Relaxed structures from a DFT study of RhO(MeCp) adsorbed on Rh(211)

They can include metastable forms and reference structures, such as a clean host or a free molecule. Learned potentials proposed many of the starting structures, and made any amorphous part.

A slab (C6H7ORh73), relaxed in rev-vdW-DF2 with the first 36 atoms held:
87
Lattice="10.4379 0 0 -2.0876 10.227 0 0 0 25" pbc="T T F"
Rh 9.394 0.852 6
Rh 7.307 2.557 6
Rh 5.219 4.261 6
Rh 3.131 5.966 6
Rh 1.044 7.67 6
Rh -1.044 9.375 6
Rh 3.479 0 6.778
Rh 1.392 1.704 6.778
Rh -0.696 3.409 6.778
Rh 7.654 5.114 6.778
Rh 5.567 6.818 6.778
Rh 3.479 8.523 6.778
Rh 5.915 0.852 7.556
Rh 3.827 2.557 7.556
Rh 1.74 4.261 7.556
Rh -0.348 5.966 7.556
Rh 8.002 7.67 7.556
Rh 5.915 9.375 7.556
Rh 0 0 8.334
Rh 8.35 1.704 8.334
Rh 6.263 3.409 8.334
Rh 4.175 5.114 8.334
Rh 2.088 6.818 8.334
Rh 0 8.523 8.334
Rh 2.436 0.852 9.112
Rh 0.348 2.557 9.112
Rh 8.698 4.261 9.112
Rh 6.611 5.966 9.112
Rh 4.523 7.67 9.112
Rh 2.436 9.375 9.112
Rh 6.959 0 9.89
Rh 4.871 1.704 9.89
Rh 2.783 3.409 9.89
Rh 0.696 5.114 9.89
Rh -1.392 6.818 9.89
Rh 6.959 8.523 9.89
Rh 9.383 0.835 10.647
Rh 7.288 2.548 10.643
Rh 5.209 4.252 10.648
Rh -1.051 9.361 10.648
Rh 3.129 5.959 10.654
Rh 1.036 7.658 10.655
Rh 1.371 1.691 11.418
Rh 9.729 3.399 11.39
Rh 7.649 5.087 11.435
Rh 5.556 6.795 11.409
Rh 3.468 8.499 11.396
Rh 1.375 10.205 11.404
Rh 5.914 0.837 12.194
Rh 3.836 2.55 12.183
Rh 1.735 4.255 12.178
Rh -0.366 5.961 12.188
Rh 7.984 7.684 12.2
Rh 5.91 9.367 12.188
Rh 8.313 1.694 12.929
Rh 6.256 3.404 13.015
Rh 4.186 5.123 13.043
Rh 2.089 6.821 13.043
Rh -0.012 8.521 13.036
Rh -2.063 10.21 13.001
Rh 2.427 0.856 13.705
Rh 6.629 5.943 13.702
Rh 4.519 7.652 13.688
Rh 2.419 9.365 13.683
Rh 0.363 2.568 13.783
Rh 8.675 4.21 13.823
Rh 4.832 1.688 14.423
Rh 2.794 3.396 14.412
Rh 0.716 5.154 14.418
Rh 9.017 6.798 14.426
Rh 6.963 8.559 14.522
Rh 4.796 10.198 14.562
Rh 9.252 0.971 15.205
O 9.512 2.996 15.27
C 4.819 9.047 16.432
H 3.968 8.367 16.506
C 6.22 8.589 16.52
C 6.842 0.223 16.742
H 5.553 1.971 16.734
H 6.462 7.583 16.877
C 7.005 9.761 16.916
H 4.705 0.404 16.981
C 8.214 0.669 17.047
C 5.624 0.965 17.205
H 8.002 9.684 17.348
H 8.418 1.557 17.651
H 5.661 1.144 18.295

A slab (C6H7ORh73), relaxed in rev-vdW-DF2 with the first 36 atoms held:
87
Lattice="10.4379 0 0 -2.0876 10.227 0 0 0 25" pbc="T T F"
Rh 9.394 0.852 6
Rh 7.307 2.557 6
Rh 5.219 4.261 6
Rh 3.131 5.966 6
Rh 1.044 7.67 6
Rh -1.044 9.375 6
Rh 3.479 0 6.778
Rh 1.392 1.704 6.778
Rh -0.696 3.409 6.778
Rh 7.654 5.114 6.778
Rh 5.567 6.818 6.778
Rh 3.479 8.523 6.778
Rh 5.915 0.852 7.556
Rh 3.827 2.557 7.556
Rh 1.74 4.261 7.556
Rh -0.348 5.966 7.556
Rh 8.002 7.67 7.556
Rh 5.915 9.375 7.556
Rh 0 0 8.334
Rh 8.35 1.704 8.334
Rh 6.263 3.409 8.334
Rh 4.175 5.114 8.334
Rh 2.088 6.818 8.334
Rh 0 8.523 8.334
Rh 2.436 0.852 9.112
Rh 0.348 2.557 9.112
Rh 8.698 4.261 9.112
Rh 6.611 5.966 9.112
Rh 4.523 7.67 9.112
Rh 2.436 9.375 9.112
Rh 6.959 0 9.89
Rh 4.871 1.704 9.89
Rh 2.783 3.409 9.89
Rh 0.696 5.114 9.89
Rh -1.392 6.818 9.89
Rh 6.959 8.523 9.89
Rh 1.037 7.659 10.642
Rh -1.061 9.373 10.642
Rh 9.384 0.842 10.655
Rh 7.299 2.547 10.659
Rh 5.213 4.245 10.664
Rh 3.123 5.947 10.654
Rh 1.39 1.678 11.447
Rh 9.733 3.386 11.407
Rh 7.643 5.093 11.397
Rh 5.557 6.793 11.403
Rh 3.458 8.507 11.41
Rh 1.373 10.225 11.412
Rh 5.894 0.866 12.201
Rh 3.828 2.536 12.197
Rh 1.734 4.262 12.207
Rh -0.343 5.96 12.176
Rh 8.008 7.657 12.194
Rh 5.906 9.383 12.176
Rh -0.012 8.536 12.904
Rh 10.412 0.003 13.018
Rh 8.341 1.712 13.045
Rh 4.176 5.095 13.029
Rh 2.115 6.802 12.999
Rh 6.258 3.414 13.054
Rh 0.317 2.587 13.701
Rh 8.675 4.241 13.695
Rh 6.629 5.958 13.704
Rh 4.536 7.641 13.698
Rh 2.488 9.346 13.709
Rh 2.35 0.77 13.963
Rh 2.748 3.357 14.444
Rh 6.928 8.483 14.416
Rh 4.879 10.161 14.407
Rh 4.849 1.614 14.508
Rh 0.71 5.135 14.494
Rh 8.988 6.854 14.506
Rh 0.665 8.575 15.314
O 0.187 6.678 15.659
C 2.089 1.065 16.107
C 2.659 2.42 16.312
H 1.041 0.882 16.364
C 3.114 0.053 16.484
C 4.405 0.825 16.479
C 4.103 2.231 16.503
H 5.296 0.401 16.948
H 4.759 3.002 16.908
H 2.099 3.176 16.882
H -0.2 8.948 17.754
C 0.78 9.454 17.756
H 1.575 8.714 17.939
H 0.774 10.147 18.62

A slab (C6H7ORh73), relaxed in rev-vdW-DF2 with the first 36 atoms held:
87
Lattice="10.4379 0 0 -2.0876 10.227 0 0 0 25" pbc="T T F"
Rh 9.394 0.852 6
Rh 7.307 2.557 6
Rh 5.219 4.261 6
Rh 3.131 5.966 6
Rh 1.044 7.67 6
Rh -1.044 9.375 6
Rh 3.479 0 6.778
Rh 1.392 1.704 6.778
Rh -0.696 3.409 6.778
Rh 7.654 5.114 6.778
Rh 5.567 6.818 6.778
Rh 3.479 8.523 6.778
Rh 5.915 0.852 7.556
Rh 3.827 2.557 7.556
Rh 1.74 4.261 7.556
Rh -0.348 5.966 7.556
Rh 8.002 7.67 7.556
Rh 5.915 9.375 7.556
Rh 0 0 8.334
Rh 8.35 1.704 8.334
Rh 6.263 3.409 8.334
Rh 4.175 5.114 8.334
Rh 2.088 6.818 8.334
Rh 0 8.523 8.334
Rh 2.436 0.852 9.112
Rh 0.348 2.557 9.112
Rh 8.698 4.261 9.112
Rh 6.611 5.966 9.112
Rh 4.523 7.67 9.112
Rh 2.436 9.375 9.112
Rh 6.959 0 9.89
Rh 4.871 1.704 9.89
Rh 2.783 3.409 9.89
Rh 0.696 5.114 9.89
Rh -1.392 6.818 9.89
Rh 6.959 8.523 9.89
Rh 9.386 0.833 10.644
Rh 7.29 2.541 10.645
Rh -1.051 9.365 10.647
Rh 5.207 4.247 10.656
Rh 3.122 5.955 10.653
Rh 1.039 7.668 10.653
Rh 1.365 1.694 11.434
Rh 9.736 3.396 11.386
Rh 7.648 5.094 11.413
Rh 5.548 6.798 11.403
Rh 3.458 8.507 11.394
Rh 1.373 10.214 11.405
Rh 5.91 0.85 12.205
Rh 3.851 2.538 12.216
Rh 1.738 4.241 12.188
Rh -0.351 5.963 12.176
Rh 7.998 7.675 12.174
Rh 5.896 9.372 12.195
Rh 8.356 1.661 12.923
Rh 6.245 3.436 13.002
Rh 4.178 5.101 13.033
Rh 2.091 6.816 13.041
Rh 0.004 8.534 13.038
Rh 8.34 10.215 13.02
Rh 2.393 0.867 13.691
Rh 6.614 5.965 13.707
Rh 4.519 7.652 13.684
Rh 2.415 9.355 13.677
Rh 0.287 2.529 13.825
Rh 8.712 4.3 13.776
Rh 2.758 3.379 14.428
Rh 0.731 5.146 14.418
Rh 9.025 6.841 14.413
Rh 6.936 8.476 14.416
Rh 4.861 1.69 14.573
Rh 4.844 10.139 14.57
Rh 7.422 2.46 15.141
O 9.354 3.096 15.261
H 0.808 9.688 16.274
C 3.694 9.806 16.408
C 4.719 0.619 16.459
H 3.464 8.747 16.537
C 7.033 0.184 16.756
H 2.648 1.134 16.835
C 5.383 1.865 16.762
C 3.322 0.267 16.894
C 6.816 1.619 16.962
H 5.82 9.879 17.13
H 4.873 2.743 17.158
H 7.414 2.196 17.677
H 1.25 10.139 17.942

A slab (C6H7ORh73), relaxed in rev-vdW-DF2 with the first 36 atoms held:
87
Lattice="10.4379 0 0 -2.0876 10.227 0 0 0 25" pbc="T T F"
Rh 9.394 0.852 6
Rh 7.307 2.557 6
Rh 5.219 4.261 6
Rh 3.131 5.966 6
Rh 1.044 7.67 6
Rh -1.044 9.375 6
Rh 3.479 0 6.778
Rh 1.392 1.704 6.778
Rh -0.696 3.409 6.778
Rh 7.654 5.114 6.778
Rh 5.567 6.818 6.778
Rh 3.479 8.523 6.778
Rh 5.915 0.852 7.556
Rh 3.827 2.557 7.556
Rh 1.74 4.261 7.556
Rh -0.348 5.966 7.556
Rh 8.002 7.67 7.556
Rh 5.915 9.375 7.556
Rh 0 0 8.334
Rh 8.35 1.704 8.334
Rh 6.263 3.409 8.334
Rh 4.175 5.114 8.334
Rh 2.088 6.818 8.334
Rh 0 8.523 8.334
Rh 2.436 0.852 9.112
Rh 0.348 2.557 9.112
Rh 8.698 4.261 9.112
Rh 6.611 5.966 9.112
Rh 4.523 7.67 9.112
Rh 2.436 9.375 9.112
Rh 6.959 0 9.89
Rh 4.871 1.704 9.89
Rh 2.783 3.409 9.89
Rh 0.696 5.114 9.89
Rh -1.392 6.818 9.89
Rh 6.959 8.523 9.89
Rh 9.385 0.834 10.647
Rh 7.287 2.553 10.63
Rh 5.21 4.252 10.649
Rh 3.131 5.959 10.654
Rh 1.036 7.658 10.655
Rh -1.052 9.359 10.656
Rh 1.37 1.691 11.419
Rh 9.729 3.396 11.393
Rh 7.651 5.083 11.435
Rh 5.56 6.795 11.406
Rh 3.47 8.495 11.401
Rh 1.377 10.204 11.406
Rh 5.914 0.838 12.181
Rh 3.831 2.553 12.174
Rh 1.739 4.255 12.177
Rh -0.365 5.96 12.19
Rh 7.982 7.685 12.213
Rh 5.914 9.364 12.193
Rh 8.3 1.69 12.919
Rh 6.253 3.4 13.019
Rh 4.185 5.121 13.044
Rh 2.09 6.821 13.045
Rh -0.007 8.523 13.036
Rh -2.064 10.212 13.004
Rh 2.439 0.853 13.708
Rh 6.63 5.926 13.698
Rh 4.517 7.658 13.692
Rh 2.438 9.37 13.692
Rh 0.37 2.565 13.79
Rh 8.678 4.191 13.824
Rh 4.843 1.673 14.416
Rh 2.808 3.388 14.415
Rh 0.72 5.148 14.417
Rh 9.022 6.782 14.422
Rh 4.838 10.217 14.513
Rh 6.96 8.513 14.57
Rh 9.284 0.961 15.199
O 9.525 2.986 15.279
C 5.784 8.388 16.436
H 5.317 7.404 16.518
C 4.992 9.636 16.57
C 7.161 8.661 16.733
H 2.976 8.846 16.708
C 8.056 0.443 16.97
H 5.202 0.339 17.143
H 7.893 7.919 17.055
C 7.271 10.084 17.065
C 3.619 9.589 17.202
H 7.755 1.385 17.432
H 10.208 0.281 17.604
H 3.706 9.314 18.27

A slab (C6H7ORh73), relaxed in rev-vdW-DF2 with the first 36 atoms held:
87
Lattice="10.4379 0 0 -2.0876 10.227 0 0 0 25" pbc="T T F"
Rh 9.394 0.852 6
Rh 7.307 2.557 6
Rh 5.219 4.261 6
Rh 3.131 5.966 6
Rh 1.044 7.67 6
Rh -1.044 9.375 6
Rh 3.479 0 6.778
Rh 1.392 1.704 6.778
Rh -0.696 3.409 6.778
Rh 7.654 5.114 6.778
Rh 5.567 6.818 6.778
Rh 3.479 8.523 6.778
Rh 5.915 0.852 7.556
Rh 3.827 2.557 7.556
Rh 1.74 4.261 7.556
Rh -0.348 5.966 7.556
Rh 8.002 7.67 7.556
Rh 5.915 9.375 7.556
Rh 0 0 8.334
Rh 8.35 1.704 8.334
Rh 6.263 3.409 8.334
Rh 4.175 5.114 8.334
Rh 2.088 6.818 8.334
Rh 0 8.523 8.334
Rh 2.436 0.852 9.112
Rh 0.348 2.557 9.112
Rh 8.698 4.261 9.112
Rh 6.611 5.966 9.112
Rh 4.523 7.67 9.112
Rh 2.436 9.375 9.112
Rh 6.959 0 9.89
Rh 4.871 1.704 9.89
Rh 2.783 3.409 9.89
Rh 0.696 5.114 9.89
Rh -1.392 6.818 9.89
Rh 6.959 8.523 9.89
Rh 5.205 4.251 10.647
Rh 1.036 7.655 10.647
Rh -1.054 9.359 10.649
Rh 9.381 0.836 10.652
Rh 7.293 2.543 10.651
Rh 3.124 5.958 10.654
Rh 1.366 1.696 11.423
Rh 9.739 3.384 11.422
Rh 7.639 5.096 11.391
Rh 5.547 6.801 11.398
Rh 3.467 8.501 11.398
Rh 1.376 10.209 11.392
Rh 5.93 0.836 12.203
Rh 3.832 2.552 12.179
Rh 1.727 4.246 12.189
Rh -0.353 5.971 12.177
Rh 7.98 7.683 12.203
Rh 5.913 9.371 12.203
Rh 8.313 1.73 12.978
Rh 6.265 3.404 13.024
Rh 4.181 5.115 13.038
Rh 2.087 6.824 13.037
Rh -0.008 8.522 13.025
Rh -2.058 10.192 12.975
Rh 2.454 0.845 13.699
Rh 8.685 4.282 13.698
Rh 6.611 5.936 13.678
Rh 4.498 7.639 13.671
Rh 2.405 9.37 13.676
Rh 0.38 2.599 13.859
Rh 4.84 1.671 14.418
Rh 2.813 3.402 14.421
Rh 0.679 5.145 14.421
Rh 9.014 6.782 14.418
Rh 6.929 8.464 14.58
Rh 4.821 10.195 14.569
Rh 9.34 0.783 15.157
O 0.012 2.191 15.727
C 5.762 8.092 16.408
C 4.623 9.031 16.407
H 5.637 7.015 16.526
H 3.589 8.7 16.529
C 7.189 0.101 16.803
C 6.931 8.827 16.792
H 5.322 1.172 17.024
C 6.554 10.225 17.009
H 6.782 2.194 17.154
H 7.851 8.388 17.176
C 6.362 1.206 17.391
H 9.162 0.634 17.733
H 6.33 1.108 18.492
